Relaxed point defects in GaCuBe2Te4 (Pmn21)

Each is one defect in a periodic cell, named by the atoms that it adds and removes. Nearby atoms may have rearranged, and its site needn't be the most stable one. Unless it was free, the lattice is the bulk crystal's, which may come from another functional.

One interstitial H atom (Be12Cu6Ga6HTe24, charge +1), relaxed in HSE06:
49
Lattice="0 7.0819 -6.7704 8.1957 0 -6.7704 -8.1957 -7.0819 -6.7704" pbc="T T T"
Te -0.003 1.257 -17.673
Cu 0.015 -1.17 -16.874
Be 2.036 2.348 -16.927
Te 2.091 2.377 -14.479
Te -4.082 -1.329 -14.285
Te 0.019 -1.321 -14.315
Be 2.068 -2.463 -13.555
Be -2.036 -2.448 -13.567
Ga -0.009 -5.911 -13.53
Cu -4.101 1.113 -13.489
Cu 4.079 1.09 -13.492
Ga -0.009 1.18 -13.537
Be 6.183 4.65 -13.535
Te -6.194 -2.473 -11.084
Te -2.047 -2.509 -11.103
Te 2.082 -2.509 -11.093
Te 2.043 4.614 -11.069
Te 6.219 4.615 -11.081
Te -4.106 -5.827 -10.93
Te -4.111 1.233 -10.938
Te -0.001 1.34 -10.904
Te 4.094 1.255 -10.941
Cu 0.015 -1.151 -10.683
Be -2.054 -4.728 -10.151
Be -6.147 -4.698 -10.141
Ga -4.113 -1.246 -10.14
Ga 4.114 -1.212 -10.115
Be -2.093 2.364 -10.131
Be 2.065 2.384 -10.144
Be 6.135 2.39 -10.148
Ga 4.139 5.858 -10.133
H -0.136 -1.21 -8.925
Te -6.108 -4.696 -7.695
Te -2.108 -4.696 -7.699
Te -2.139 2.405 -7.685
Te 2.119 2.404 -7.696
Te 6.096 2.399 -7.703
Te 0.024 5.758 -7.568
Te -4.099 -1.341 -7.515
Te 4.129 -1.317 -7.497
Te 0.005 -1.317 -7.23
Be 2.074 4.649 -6.769
Be -2.137 -2.512 -6.706
Be 2.178 -2.512 -6.736
Cu 4.119 1.13 -6.702
Ga -0.006 1.334 -6.701
Te -2.014 -2.491 -4.275
Te 0.001 1.267 -4.097
Cu 0.006 -1.197 -3.37

One interstitial H atom (Be12Cu6Ga6HTe24, charge -1), relaxed in HSE06:
49
Lattice="0 7.0819 -6.7704 8.1957 0 -6.7704 -8.1957 -7.0819 -6.7704" pbc="T T T"
Te -0.028 1.269 -17.625
Cu -0.024 -1.172 -16.926
Be 1.997 2.438 -16.94
Te 2.064 2.475 -14.481
Te 0.131 -1.24 -14.376
Te -4.106 -1.319 -14.273
Be 2.144 -2.36 -13.597
Be 6.178 4.742 -13.558
Ga -0.058 -5.614 -13.476
Cu -4.144 1.121 -13.514
Ga -0.016 1.226 -13.529
Cu 4.073 1.183 -13.536
Be -1.2 -2.891 -13.238
H -0.117 -3.61 -12.699
Te -6.205 -2.418 -11.134
Te 1.985 -2.412 -11.134
Te 1.98 4.677 -11.095
Te 6.134 4.684 -11.099
Te -4.114 -5.779 -10.961
Te -1.985 -2.433 -11.014
Te -4.142 1.309 -10.954
Te 4.055 1.29 -10.972
Te -0.026 1.315 -10.901
Be -6.158 -4.641 -10.189
Ga -4.112 -1.194 -10.187
Ga 4.064 -1.204 -10.159
Be -2.09 2.441 -10.167
Be 2.014 2.443 -10.169
Be 6.108 2.442 -10.205
Be -2.066 -4.659 -10.111
Cu 0.007 -1.12 -10.105
Ga 4.041 5.917 -10.066
Te 5.996 2.434 -7.778
Te -6.089 -4.604 -7.741
Te -2.132 -4.646 -7.666
Te -2.124 2.486 -7.711
Te 2.05 2.486 -7.72
Te -4.025 -1.254 -7.541
Te 4.086 -1.275 -7.527
Te 0.022 -1.246 -7.548
Te -0.025 5.918 -7.525
Be -2.007 -2.393 -6.781
Be 2.057 -2.379 -6.767
Ga -0.024 1.259 -6.77
Be 2.011 4.769 -6.843
Cu 4.029 1.164 -6.744
Te -2.008 -2.406 -4.319
Te -0.019 1.319 -4.145
Cu -0.023 -1.123 -3.317
